Relaxed structures: I4/mmm TiAl3(112) on P42/mnm IrO2(100)

3 cells of TiAl3(112) on 6 of IrO2(100), with [1-10] along [01-1]; the film is strained by +2.1% and +1.4% in the plane and −0.4% along its normal. The learned potential PET-MAD placed the film on the substrate, for up to three pairs of terminations. DFT then relaxed up to 6 Å on each side of the interface, with the rest of the substrate held and the rest of the film rigid, and the same atoms of each slab alone.

The interface (54 Al, 36 Ir, 72 O and 18 Ti atoms), relaxed in r2SCAN+rVV10:
180
Lattice="3.1588 4.4701 0 -12.6354 8.9403 0 0 0 40.32" pbc="T T F"
O -0.002 1.662 7.248
O -6.319 6.132 7.248
O -3.161 6.132 7.248
O -0.002 6.132 7.248
O -9.478 10.602 7.248
O -6.319 10.602 7.248
Ir -1.583 2.199 8.25
Ir -7.901 6.669 8.25
Ir -4.742 6.669 8.25
Ir -1.583 6.669 8.25
Ir -11.059 11.139 8.25
Ir -7.901 11.139 8.25
O -3.162 3.123 9.1
O -0.003 3.123 9.1
O -9.48 7.593 9.1
O -6.321 7.593 9.1
O -3.162 7.593 9.1
O -9.48 12.063 9.1
O -4.738 5.361 9.649
O -1.579 5.361 9.649
O 1.58 5.361 9.649
O -11.056 9.831 9.649
O -7.897 9.831 9.649
O -4.738 9.831 9.649
Ir 0 0.009 10.493
Ir -6.317 4.479 10.493
Ir -3.158 4.479 10.493
Ir 0 4.479 10.493
Ir -9.476 8.95 10.493
Ir -6.317 8.95 10.493
O -4.738 3.613 11.363
O -1.579 3.613 11.363
O 1.58 3.613 11.363
O -11.056 8.083 11.363
O -7.897 8.083 11.363
O -4.738 8.083 11.363
O 0 1.378 11.883
O -6.318 5.848 11.883
O -3.159 5.848 11.883
O 0 5.848 11.883
O -9.477 10.318 11.883
O -6.318 10.318 11.883
Ir -1.579 2.235 12.75
Ir 1.579 2.235 12.75
Ir -7.897 6.705 12.75
Ir -4.738 6.705 12.75
Ir -1.579 6.705 12.75
Ir -7.897 11.175 12.75
O -3.159 3.09 13.605
O 0 3.09 13.605
O -9.476 7.56 13.605
O -6.318 7.56 13.605
O -3.159 7.56 13.605
O -9.476 12.03 13.605
O -4.738 5.325 14.13
O -1.579 5.325 14.13
O 1.579 5.325 14.13
O -11.056 9.795 14.13
O -7.897 9.795 14.13
O -4.738 9.795 14.13
Ir 0.001 0 14.993
Ir -3.162 4.475 14.973
Ir 0.011 4.48 14.976
Ir -9.476 8.93 14.998
Ir -6.324 8.926 14.995
Ir -3.165 8.933 14.989
O -4.74 3.591 15.797
O -1.566 3.618 15.767
O 1.584 3.593 15.814
O -11.059 8.035 15.814
O -7.902 8.032 15.828
O -4.747 8.04 15.812
O 0.008 1.375 16.395
O -6.332 5.798 16.416
O -3.154 5.819 16.39
O 0.024 5.857 16.372
O -9.488 10.275 16.421
O -6.35 10.255 16.42
Ir -1.569 2.335 17.178
Ir 1.591 2.266 17.24
Ir -7.931 6.673 17.244
Ir -4.745 6.695 17.228
Ir -1.57 6.721 17.207
Ir -7.926 11.186 17.247
O -3.163 3.241 17.922
O -3.15 7.645 17.929
O 0.049 3.24 18.003
O -9.497 7.594 18.006
O -6.352 7.63 17.993
O -9.505 12.139 18.063
O -1.58 1.231 18.748
O -4.725 5.441 18.738
O -1.532 5.457 18.668
O -4.787 9.861 18.764
O -11.022 9.976 18.777
O -7.966 9.987 18.975
Ir -3.078 4.57 19.502
Ir -3.149 8.931 19.544
Ir -0.146 0.285 19.579
Ir 0.231 4.612 19.561
Ir -9.569 8.911 19.591
Ir -6.351 8.888 19.627
O -4.731 7.737 19.999
O -4.661 3.422 20.116
O -1.444 3.52 20.267
O -11.251 8.02 20.324
O -8.045 7.661 20.375
Ti -8.511 10.681 20.791
Al -2.262 2.278 21.307
Al -5.618 10.627 21.343
Al 0.602 1.77 21.609
Al 1.924 4.239 21.614
O -10.267 11.425 21.749
Ti -0.848 4.688 21.751
Al -3.482 5.336 21.813
Al -6.139 5.624 21.762
Al -1.827 7.368 21.759
Ti -4.673 7.992 21.805
Al -7.4 8.412 21.934
Al -10.468 8.605 21.925
Al -10.099 11.435 23.723
Al -7.268 11.191 23.834
Al -0.422 2.957 23.894
Ti -3.289 3.432 23.875
Al 1.122 5.234 23.942
Ti -7.511 6.454 23.906
Al -4.612 6.104 24.043
Al -2.987 8.326 23.983
Al -1.722 5.648 24.05
Al -5.876 8.678 24.096
Al -8.875 8.979 24.065
Ti -11.822 9.313 24.066
Al -0.319 1.295 26.236
Ti 1.26 3.533 26.239
Al -1.639 3.904 26.241
Al -4.531 4.275 26.236
Al -0.052 6.146 26.241
Ti -2.952 6.513 26.239
Al -5.851 6.884 26.241
Al -8.743 7.255 26.236
Al -4.264 9.127 26.241
Ti -7.164 9.493 26.239
Al -10.063 9.864 26.241
Al -8.476 12.107 26.241
Ti -1.52 2.147 28.513
Al 0.06 4.379 28.51
Al -2.832 4.761 28.515
Ti -5.732 5.127 28.513
Al -1.26 6.988 28.514
Al -4.152 7.359 28.51
Al -7.044 7.741 28.515
Ti -9.943 8.107 28.513
Al -5.472 9.968 28.514
Al -8.363 10.339 28.51
Al -11.255 10.721 28.515
Al -9.684 12.948 28.514
Al -2.713 2.989 30.738
Al -6.925 5.969 30.738
Al -11.137 8.949 30.738
Al 0.165 2.621 30.781
Al 1.753 4.867 30.781
Ti -1.158 5.242 30.83
Al -4.046 5.601 30.781
Al -2.459 7.847 30.781
Ti -5.37 8.222 30.83
Al -8.258 8.581 30.781
Al -6.671 10.827 30.781
Ti -9.582 11.203 30.83
Ti 0.31 0.845 32.982
Al -1.09 3.464 33.035
Ti -3.902 3.825 32.982
Al 0.538 5.768 33.037
Al -5.302 6.444 33.035
Ti -8.114 6.805 32.982
Al -3.674 8.748 33.037
Al -9.514 9.424 33.035
Al -7.886 11.728 33.037
Al 1.693 3.221 33.086
Al -2.519 6.201 33.086
Al -6.73 9.181 33.086

The strained slab of I4/mmm TiAl3(112) alone (54 Al and 18 Ti atoms), relaxed in r2SCAN+rVV10:
72
Lattice="3.1588 4.4701 0 -12.6354 8.9403 0 0 0 25.6" pbc="T T F"
Al -1.984 2.537 7.05
Al -6.196 5.517 7.05
Al -10.407 8.497 7.05
Al 0.797 2.31 7.133
Al 2.317 4.46 7.133
Al -3.415 5.29 7.133
Al -1.895 7.44 7.133
Al -7.627 8.27 7.133
Al -6.106 10.42 7.133
Ti -0.585 4.901 7.207
Ti -4.797 7.881 7.207
Ti -9.009 10.861 7.207
Ti -3.337 3.496 9.328
Ti -7.549 6.476 9.328
Ti -11.761 9.457 9.328
Al -0.444 3.143 9.393
Al 1.119 5.354 9.392
Al -1.781 5.748 9.428
Al -4.656 6.123 9.393
Al -3.093 8.334 9.392
Al -5.992 8.728 9.428
Al -8.867 9.103 9.393
Al -7.305 11.314 9.392
Al -10.204 11.708 9.428
Al -0.342 1.375 11.66
Ti 1.237 3.613 11.663
Al -1.662 3.984 11.665
Al -4.554 4.356 11.66
Al -0.075 6.227 11.665
Ti -2.975 6.593 11.663
Al -5.874 6.964 11.665
Al -8.765 7.336 11.66
Al -4.287 9.207 11.665
Ti -7.187 9.573 11.663
Al -10.086 9.944 11.665
Al -8.498 12.187 11.665
Ti -1.543 2.227 13.937
Al 0.038 4.46 13.934
Al -2.854 4.841 13.938
Ti -5.754 5.207 13.937
Al -1.283 7.068 13.938
Al -4.174 7.44 13.934
Al -7.066 7.821 13.938
Ti -9.966 8.188 13.937
Al -5.495 10.048 13.938
Al -8.386 10.42 13.934
Al -11.278 10.801 13.938
Al -9.706 13.028 13.938
Al 0.143 2.701 16.204
Al -2.736 3.069 16.161
Al 1.73 4.948 16.205
Al -4.069 5.681 16.204
Al -6.948 6.049 16.161
Al -2.481 7.928 16.205
Al -8.281 8.662 16.204
Al -11.16 9.029 16.161
Al -6.693 10.908 16.205
Ti -1.181 5.323 16.254
Ti -5.393 8.303 16.254
Ti -9.605 11.283 16.254
Ti 0.287 0.925 18.406
Ti -3.925 3.905 18.406
Ti -8.136 6.885 18.406
Al 1.67 3.301 18.509
Al -1.113 3.544 18.459
Al 0.515 5.848 18.461
Al -2.541 6.281 18.509
Al -5.325 6.524 18.459
Al -3.697 8.828 18.461
Al -6.753 9.261 18.509
Al -9.537 9.505 18.459
Al -7.908 11.808 18.461
